Relaxed structures: Ta(110) on Ta2O5(111) (B-type pentoxide structure)

The metal film is strained to fit the substrate, and the learned potential PET-MAD placed it. DFT then relaxed the substrate's upper half and the film's two nearest planes, with the rest of the film rigid.

The substrate's slab alone (60 O and 24 Ta atoms), relaxed in r2SCAN+rVV10:
84
Lattice="-0.4528 7.3254 0 -13.6693 0 0 0 0 28.9239" pbc="T T F"
O -11.027 1.044 5.5
O -4.192 1.044 5.5
O -13.609 6.979 5.936
O -6.774 6.979 5.936
O -11.256 4.797 5.952
O -4.421 4.797 5.952
O -13.083 2.85 6.247
O -6.248 2.85 6.247
Ta -11.179 2.67 6.421
Ta -4.344 2.67 6.421
O -9.194 2.781 6.409
O -2.36 2.781 6.409
Ta -11.599 6.576 6.381
Ta -4.764 6.576 6.381
O -9.735 6.971 7.013
O -2.901 6.971 7.013
O -7.863 4.953 7.202
O -1.029 4.953 7.202
Ta -7.879 6.835 7.433
Ta -1.045 6.835 7.433
Ta -7.709 3.128 7.468
Ta -0.874 3.128 7.468
O -12.482 6.394 7.989
O -5.647 6.394 7.989
O -11.288 2.05 8.139
O -4.453 2.05 8.139
O -7.032 1.28 8.318
O -0.198 1.28 8.318
O -13.081 3.772 9.036
O -6.247 3.772 9.036
O -8.824 3.111 9.109
O -1.99 3.111 9.109
O -7.891 6.126 9.492
O -1.056 6.126 9.492
Ta -12.45 1.891 9.84
Ta -5.615 1.891 9.84
O -10.755 5.445 9.83
O -3.92 5.445 9.83
Ta -12.662 5.528 9.813
Ta -5.827 5.528 9.813
O -12.114 0.135 10.263
O -5.28 0.135 10.263
O -9.238 0.711 10.404
O -2.403 0.711 10.404
O -11.038 2.698 10.835
Ta -9.104 2.664 10.826
O -4.204 2.697 10.836
Ta -2.269 2.664 10.826
Ta -9.319 6.28 10.81
Ta -2.484 6.279 10.81
O -7.112 2.119 11.063
O -0.277 2.119 11.063
O -13.031 5.051 11.563
O -6.196 5.052 11.563
O -8.754 4.396 11.655
O -1.92 4.396 11.655
O -7.992 6.857 12.308
O -1.157 6.857 12.307
O -10.579 6.139 12.487
O -3.745 6.142 12.487
O -9.167 1.791 12.821
O -2.333 1.791 12.824
O -12.013 1.27 13.112
O -5.181 1.268 13.114
Ta -7.144 1.282 13.23
Ta -0.307 1.28 13.229
Ta -7.293 5.017 13.223
Ta -0.458 5.016 13.223
O -7.094 3.217 13.562
O -0.263 3.216 13.562
Ta -10.542 1.741 14.071
Ta -3.71 1.741 14.072
Ta -10.688 5.638 14.209
Ta -3.854 5.639 14.207
O -12.669 5.572 14.255
O -5.835 5.576 14.255
O -8.818 5.323 14.394
O -1.984 5.324 14.393
O -10.786 3.527 14.563
O -3.954 3.528 14.562
O -7.43 0.813 14.874
O -0.582 0.803 14.873
O -10.297 0.101 15.029
O -3.461 0.102 15.03

The substrate's slab alone (60 O and 24 Ta atoms), relaxed in r2SCAN+rVV10:
84
Lattice="-0.4528 7.3254 0 -13.6693 0 0 0 0 28.9239" pbc="T T F"
O -11.027 1.044 5.5
O -4.192 1.044 5.5
O -13.609 6.979 5.936
O -6.774 6.979 5.936
O -11.256 4.797 5.952
O -4.421 4.797 5.952
O -13.083 2.85 6.247
O -6.248 2.85 6.247
Ta -11.179 2.67 6.421
Ta -4.344 2.67 6.421
O -9.194 2.781 6.409
O -2.36 2.781 6.409
Ta -11.599 6.576 6.381
Ta -4.764 6.576 6.381
O -9.735 6.971 7.013
O -2.901 6.971 7.013
O -7.863 4.953 7.202
O -1.029 4.953 7.202
Ta -7.879 6.835 7.433
Ta -1.045 6.835 7.433
Ta -7.709 3.128 7.468
Ta -0.874 3.128 7.468
O -12.482 6.394 7.989
O -5.647 6.394 7.989
O -11.288 2.05 8.139
O -4.453 2.05 8.139
O -7.032 1.28 8.318
O -0.198 1.28 8.318
O -13.081 3.772 9.036
O -6.247 3.772 9.036
O -8.824 3.111 9.109
O -1.99 3.111 9.109
O -7.891 6.126 9.492
O -1.056 6.126 9.492
Ta -12.45 1.891 9.84
Ta -5.615 1.891 9.84
O -10.755 5.445 9.83
O -3.92 5.445 9.83
Ta -12.662 5.528 9.813
Ta -5.827 5.528 9.813
O -12.114 0.135 10.263
O -5.28 0.135 10.263
O -9.238 0.711 10.404
O -2.403 0.711 10.404
O -11.067 2.733 10.811
Ta -9.14 2.683 10.839
O -4.232 2.733 10.811
Ta -2.306 2.683 10.839
Ta -9.334 6.288 10.827
Ta -2.499 6.288 10.827
O -7.092 2.06 11.168
O -0.258 2.06 11.168
O -8.721 4.407 11.632
O -1.886 4.407 11.632
O -12.985 5.067 11.561
O -6.15 5.067 11.561
O -7.935 6.898 12.345
O -1.101 6.898 12.345
O -10.511 6.123 12.532
O -3.676 6.123 12.532
O -9.328 1.796 12.663
O -2.493 1.796 12.663
Ta -7.096 1.354 13.222
Ta -0.262 1.354 13.222
Ta -7.249 5.06 13.211
Ta -0.414 5.06 13.211
O -7.101 3.235 13.466
O -0.267 3.235 13.466
O -12.075 1.213 13.639
O -5.24 1.213 13.639
Ta -10.617 5.515 14.248
Ta -3.782 5.515 14.248
Ta -10.212 1.607 14.268
Ta -3.377 1.607 14.268
O -12.605 5.409 14.27
O -5.771 5.409 14.27
O -8.715 5.336 14.426
O -1.88 5.336 14.426
O -8.198 1.205 14.716
O -1.363 1.205 14.716
O -10.549 3.386 14.707
O -3.714 3.386 14.707
O -10.776 7.148 15.161
O -3.941 7.148 15.161

The strained film alone (52 Ta atoms), relaxed in r2SCAN+rVV10:
52
Lattice="-0.4528 7.3254 0 -13.6693 0 0 0 0 28.9239" pbc="T T F"
Ta -8.544 0.213 17.555
Ta -0.167 0.776 17.555
Ta -5.459 1.34 17.555
Ta -10.751 1.903 17.555
Ta -2.374 2.467 17.555
Ta -7.666 3.03 17.555
Ta -12.959 3.594 17.555
Ta -4.582 4.157 17.555
Ta -9.874 4.721 17.555
Ta -1.497 5.284 17.555
Ta -6.789 5.848 17.555
Ta -12.081 6.411 17.555
Ta -3.704 6.975 17.555
Ta -1.711 0.21 19.791
Ta -7.003 0.773 19.791
Ta -12.296 1.337 19.791
Ta -3.918 1.9 19.791
Ta -9.211 2.464 19.791
Ta -0.834 3.027 19.791
Ta -6.126 3.591 19.791
Ta -11.418 4.154 19.791
Ta -3.041 4.718 19.791
Ta -8.333 5.281 19.791
Ta -13.626 5.845 19.791
Ta -5.249 6.408 19.791
Ta -10.541 6.972 19.791
Ta -8.546 0.208 22.11
Ta -0.169 0.771 22.11
Ta -5.462 1.335 22.11
Ta -10.754 1.898 22.11
Ta -2.377 2.461 22.11
Ta -7.669 3.025 22.11
Ta -12.961 3.588 22.11
Ta -4.584 4.152 22.11
Ta -9.876 4.715 22.11
Ta -1.499 5.279 22.11
Ta -6.792 5.842 22.11
Ta -12.084 6.406 22.11
Ta -3.707 6.969 22.11
Ta -1.712 0.208 24.44
Ta -7.004 0.771 24.44
Ta -12.296 1.334 24.44
Ta -3.919 1.898 24.44
Ta -9.211 2.461 24.44
Ta -0.834 3.025 24.44
Ta -6.127 3.588 24.44
Ta -11.419 4.152 24.44
Ta -3.042 4.715 24.44
Ta -8.334 5.279 24.44
Ta -13.626 5.842 24.44
Ta -5.249 6.406 24.44
Ta -10.541 6.969 24.44
